Relaxed structures from a DFT study of Si on N's site next to interstitial O in Si3N4 (P63/m); on the N site with 3 Si at a mean 1.74 Å

They can include metastable forms, forms that only their symmetry keeps from distorting, and reference structures, such as a clean host or a free molecule. Many lattices were held, and may come from another functional. Learned potentials proposed many of the starting structures, and made any amorphous part.

A supercell with the defect (95 N, 1 O and 73 Si atoms, net moment 1 μB), relaxed in HSE06:
169
Lattice="0 -13.173 0 11.4082 -6.5865 0 -3.8027 6.5865 11.6245" pbc="T T T"
Si 11.17 -17.043 0.701
N 8.623 -15.359 0.736
Si 5.411 -14.709 0.717
Si 10.015 -14.324 0.731
N 5.215 -12.983 0.711
N 8.982 -11.199 0.724
N 1.375 -11.144 0.714
Si 7.368 -10.552 0.712
N -0.001 -8.753 0.749
N 4.804 -8.781 0.726
N 7.551 -8.848 0.714
Si 1.597 -8.106 0.732
Si 6.198 -7.756 0.74
N 1.421 -6.381 0.733
N 5.195 -4.614 0.722
Si 3.605 -3.917 0.733
N 1.061 -2.241 0.74
N 3.818 -2.204 0.734
Si 2.444 -1.16 0.725
Si 9.111 -8.183 0.87
O 8.591 -6.663 1.266
N 10.355 -17.625 2.153
Si 7.814 -15.862 2.186
N 6.236 -15.151 2.176
N 2.378 -13.38 2.171
N 9.981 -13.379 2.183
Si 5.17 -12.034 2.158
Si 9.817 -11.655 2.183
Si 2.194 -11.65 2.165
N 3.792 -10.991 2.168
N 6.579 -11.025 2.172
Si 4.005 -9.275 2.181
N 2.426 -8.561 2.185
N 10.037 -8.632 2.245
N 6.093 -6.807 2.193
Si 1.395 -5.447 2.188
Si 5.99 -5.081 2.189
N 0.01 -4.417 2.183
N 2.796 -4.424 2.186
N 7.587 -4.407 2.215
Si 0.23 -2.709 2.201
Si 8.936 -5.458 2.314
N 8.624 -15.36 3.637
Si 5.394 -14.701 3.623
Si 10.021 -14.334 3.632
N 5.204 -12.979 3.604
N 1.357 -11.213 3.624
N 8.977 -11.202 3.628
Si -0.231 -10.516 3.623
Si 7.392 -10.492 3.61
N -0.012 -8.798 3.622
N 4.817 -8.786 3.635
N 7.6 -8.771 3.619
Si 1.583 -8.122 3.634
Si 6.2 -7.744 3.637
N 1.411 -6.394 3.639
N 5.177 -4.604 3.644
Si 3.591 -3.909 3.64
N 1.026 -2.186 3.644
N 3.799 -2.193 3.632
Si 2.419 -1.152 3.631
Si 9.199 -8.108 3.684
N 9.047 -6.382 3.759
Si 5.183 -12.014 5.035
Si 2.202 -11.653 5.079
N 3.796 -10.982 5.065
N 6.583 -10.987 5.057
Si 4.007 -9.269 5.085
N 2.42 -8.567 5.086
N -1.412 -6.794 5.083
N 6.184 -6.786 5.084
Si 1.383 -5.436 5.085
Si -1.592 -5.067 5.078
Si 6.014 -5.06 5.091
N 0.002 -4.398 5.08
N 2.783 -4.41 5.089
N 7.608 -4.39 5.118
Si 0.217 -2.683 5.098
Si 7.817 -2.675 5.093
N -1.368 -1.982 5.122
N 6.233 -1.973 5.077
N 2.383 -0.205 5.084
N -1.02 2.194 5.103
Si 8.996 -5.419 5.165
N 8.623 -15.34 6.546
N 5.222 -12.961 6.47
N 1.373 -11.201 6.537
N 8.981 -11.202 6.528
Si -0.203 -10.484 6.547
Si 7.399 -10.486 6.504
N 0 -8.771 6.543
N 4.821 -8.753 6.528
N 7.61 -8.769 6.52
Si 1.592 -8.104 6.537
Si -1.381 -7.735 6.541
Si 6.223 -7.732 6.534
N 1.414 -6.381 6.534
N 5.18 -4.601 6.542
Si 3.592 -3.904 6.54
N 1.031 -2.187 6.544
N 3.806 -2.186 6.542
Si 5.398 -1.512 6.524
Si 2.421 -1.151 6.539
Si 9.205 -8.101 6.564
N 9.022 -6.376 6.595
Si 5.174 -11.985 7.889
N 3.795 -10.954 7.951
N 6.586 -10.968 7.952
Si 4.014 -9.245 7.98
N 2.429 -8.551 7.986
N -1.413 -6.79 7.997
N 6.181 -6.775 7.984
Si 1.383 -5.438 7.987
Si -1.592 -5.063 7.984
Si 6.017 -5.051 7.991
N 0.004 -4.395 7.984
N 2.786 -4.414 7.989
N 7.611 -4.381 8.011
Si 0.222 -2.681 7.996
Si 7.819 -2.667 8
N -1.354 -1.961 8.004
N 6.232 -1.969 7.988
N 2.377 -0.205 7.992
Si -2.41 1.173 8.025
Si 2.214 1.523 7.989
N -1.006 2.187 8.004
N 5.118 0.211 9.271
Si 7.416 -10.418 9.383
N 0.012 -8.789 9.448
N 4.822 -8.752 9.433
N 7.633 -8.715 9.383
Si 1.605 -8.117 9.445
Si 6.221 -7.726 9.433
N 1.411 -6.394 9.432
N -2.425 -4.589 9.428
N 5.185 -4.597 9.45
Si 3.585 -3.92 9.444
Si -2.186 -1.489 9.446
Si 5.358 -1.49 9.407
Si 2.417 -1.153 9.449
Si -1.36 -7.738 9.452
N 1.024 -2.184 9.45
N 3.797 -2.204 9.453
N -2.372 0.23 9.468
N 1.397 1.967 9.455
Si -0.191 2.67 9.456
N -2.778 4.409 9.462
Si 5.302 -12.014 10.733
N 6.549 -10.745 10.816
N 3.854 -11.024 10.904
Si 4.045 -9.295 10.894
N 2.449 -8.583 10.892
N -1.315 -6.788 10.9
N 6.183 -6.795 10.898
Si 1.359 -5.452 10.882
Si -1.604 -5.062 10.888
Si 6.005 -5.078 10.898
N 2.777 -4.451 10.881
N -0.008 -4.395 10.886
N 7.594 -4.397 10.906
Si 0.205 -2.683 10.897
N -1.373 -1.961 10.9
N 2.396 -0.222 10.911
Si -2.411 1.162 10.917
Si 2.246 1.506 10.905
N -1.011 2.179 10.907
Si -3.564 3.883 10.913
N 6.226 -1.87 10.957
Si 7.123 -0.052 11.355
